Relaxed structures from a DFT study of these cases:
- isopropoxodimethylaluminium adsorbed on bare Ru(0001)
- the reaction AlMe2(OiPr) → AlMe(OiPr)* + Me* (AlMe2(OiPr) = isopropoxodimethylaluminium) on bare Ru(0001)
- the reaction AlMe2(OiPr) → C5H12AlO* + H* (by C-H scission; AlMe2(OiPr) = isopropoxodimethylaluminium) on bare Ru(0001)

They can include metastable forms and reference structures, such as a clean host or a free molecule. Learned potentials proposed many of the starting structures, and made any amorphous part.

A slab (AlC5H13ORu64), relaxed in r2SCAN+rVV10 with the first 32 atoms held:
84
Lattice="10.788 0 0 -5.394 9.3427 0 0 0 27.5" pbc="T T F"
Ru 0 1.557 6
Ru 2.697 1.557 6
Ru 5.394 1.557 6
Ru 8.091 1.557 6
Ru -1.348 3.893 6
Ru 1.349 3.893 6
Ru 4.046 3.893 6
Ru 6.743 3.893 6
Ru -2.697 6.229 6
Ru 0 6.229 6
Ru 2.697 6.229 6
Ru 5.394 6.229 6
Ru -4.045 8.564 6
Ru -1.348 8.564 6
Ru 1.349 8.564 6
Ru 4.046 8.564 6
Ru 1.349 0.779 8.126
Ru 4.045 0.779 8.126
Ru 6.743 0.779 8.126
Ru 9.44 0.779 8.126
Ru 0 3.114 8.126
Ru 2.697 3.114 8.126
Ru 5.394 3.114 8.126
Ru 8.091 3.114 8.126
Ru -1.348 5.45 8.126
Ru 1.349 5.45 8.126
Ru 4.046 5.45 8.126
Ru 6.743 5.45 8.126
Ru -2.697 7.786 8.126
Ru 0 7.786 8.126
Ru 2.697 7.786 8.126
Ru 5.394 7.786 8.126
Ru -0.007 1.57 10.249
Ru 2.692 1.558 10.243
Ru -1.338 3.89 10.208
Ru -0.002 6.237 10.245
Ru -4.05 8.56 10.24
Ru -1.349 8.561 10.232
Ru 8.083 1.549 10.259
Ru 5.392 1.561 10.252
Ru 1.342 3.891 10.254
Ru 4.047 3.891 10.252
Ru 6.737 3.889 10.26
Ru -2.697 6.234 10.259
Ru 2.704 6.231 10.256
Ru 5.383 6.234 10.252
Ru 1.347 8.567 10.259
Ru 4.039 8.563 10.257
Ru 9.435 0.747 12.298
Ru 1.339 0.773 12.298
Ru 4.025 0.776 12.297
Ru 6.726 0.766 12.297
Ru 2.704 3.101 12.322
Ru 5.37 3.088 12.296
Ru 8.086 3.088 12.314
Ru 6.689 5.448 12.33
Ru 1.365 5.492 12.321
Ru 4.028 5.457 12.298
Ru -2.696 7.842 12.31
Ru -0.007 7.783 12.304
Ru 2.683 7.787 12.3
Ru 5.385 7.815 12.291
Ru -0.011 3.101 12.422
Ru -1.342 5.452 12.37
H 1.383 3.876 13.386
C -1.346 3.949 13.803
H 8.415 3.415 14.093
O 6.755 5.517 14.468
Al -2.449 6.362 14.451
H 4.715 5.519 14.618
H -0.894 3.964 14.802
H 5.56 3.202 14.877
C 5.59 5.324 15.276
C 5.536 3.885 15.737
H 5.617 7.349 16.01
H -0.656 7.073 16.106
C -1.711 6.803 16.203
H 4.616 3.69 16.29
H 6.394 3.654 16.374
C 5.561 6.332 16.405
H -2.228 7.656 16.651
H -1.783 5.965 16.903
H 4.631 6.233 16.968
H 6.398 6.173 17.088

A slab (AlC5H13ORu64), relaxed in r2SCAN+rVV10 with the first 32 atoms held:
84
Lattice="10.788 0 0 -5.394 9.3427 0 0 0 27.5" pbc="T T F"
Ru 0 1.557 6
Ru 2.697 1.557 6
Ru 5.394 1.557 6
Ru 8.091 1.557 6
Ru -1.348 3.893 6
Ru 1.348 3.893 6
Ru 4.045 3.893 6
Ru 6.743 3.893 6
Ru -2.697 6.228 6
Ru 0 6.228 6
Ru 2.697 6.228 6
Ru 5.394 6.228 6
Ru -4.045 8.564 6
Ru -1.348 8.564 6
Ru 1.348 8.564 6
Ru 4.045 8.564 6
Ru 1.348 0.779 8.126
Ru 4.045 0.779 8.126
Ru 6.743 0.779 8.126
Ru 9.44 0.779 8.126
Ru 0 3.114 8.126
Ru 2.697 3.114 8.126
Ru 5.394 3.114 8.126
Ru 8.091 3.114 8.126
Ru -1.348 5.45 8.126
Ru 1.348 5.45 8.126
Ru 4.045 5.45 8.126
Ru 6.743 5.45 8.126
Ru -2.697 7.786 8.126
Ru 0 7.786 8.126
Ru 2.697 7.786 8.126
Ru 5.394 7.786 8.126
Ru -1.34 3.893 10.204
Ru -0.001 6.237 10.244
Ru -4.05 8.557 10.232
Ru -1.349 8.561 10.232
Ru -0.005 1.569 10.258
Ru 2.69 1.561 10.253
Ru 5.392 1.563 10.253
Ru 8.082 1.553 10.261
Ru 1.341 3.893 10.253
Ru 4.049 3.893 10.251
Ru 6.737 3.89 10.266
Ru -2.696 6.235 10.259
Ru 2.703 6.232 10.257
Ru 5.381 6.235 10.253
Ru 1.347 8.568 10.26
Ru 4.039 8.563 10.257
Ru 9.423 0.739 12.301
Ru 1.342 0.76 12.319
Ru 4.038 0.768 12.3
Ru 6.726 0.768 12.299
Ru 2.694 3.124 12.319
Ru 5.374 3.086 12.298
Ru 8.09 3.089 12.32
Ru 4.013 5.449 12.3
Ru 1.368 5.482 12.297
Ru 6.689 5.451 12.33
Ru -2.694 7.843 12.309
Ru -0.01 7.788 12.303
Ru 2.685 7.79 12.301
Ru 5.384 7.816 12.29
Ru -0.003 3.115 12.402
Ru -1.333 5.445 12.371
H 1.338 2.324 13.419
C -1.313 3.961 13.811
H 8.455 3.418 14.101
Al -2.436 6.353 14.45
O 6.761 5.518 14.464
H 4.72 5.496 14.604
H -0.855 3.972 14.807
H 5.595 3.223 15.02
C 5.594 5.364 15.279
C 5.561 3.958 15.834
H 5.585 7.436 15.862
H -0.639 7.003 16.127
C -1.71 6.797 16.206
C 5.537 6.45 16.332
H 4.644 3.789 16.403
H 6.421 3.785 16.486
H -2.186 7.692 16.617
H -1.847 5.986 16.927
H 4.6 6.381 16.888
H 6.366 6.354 17.035
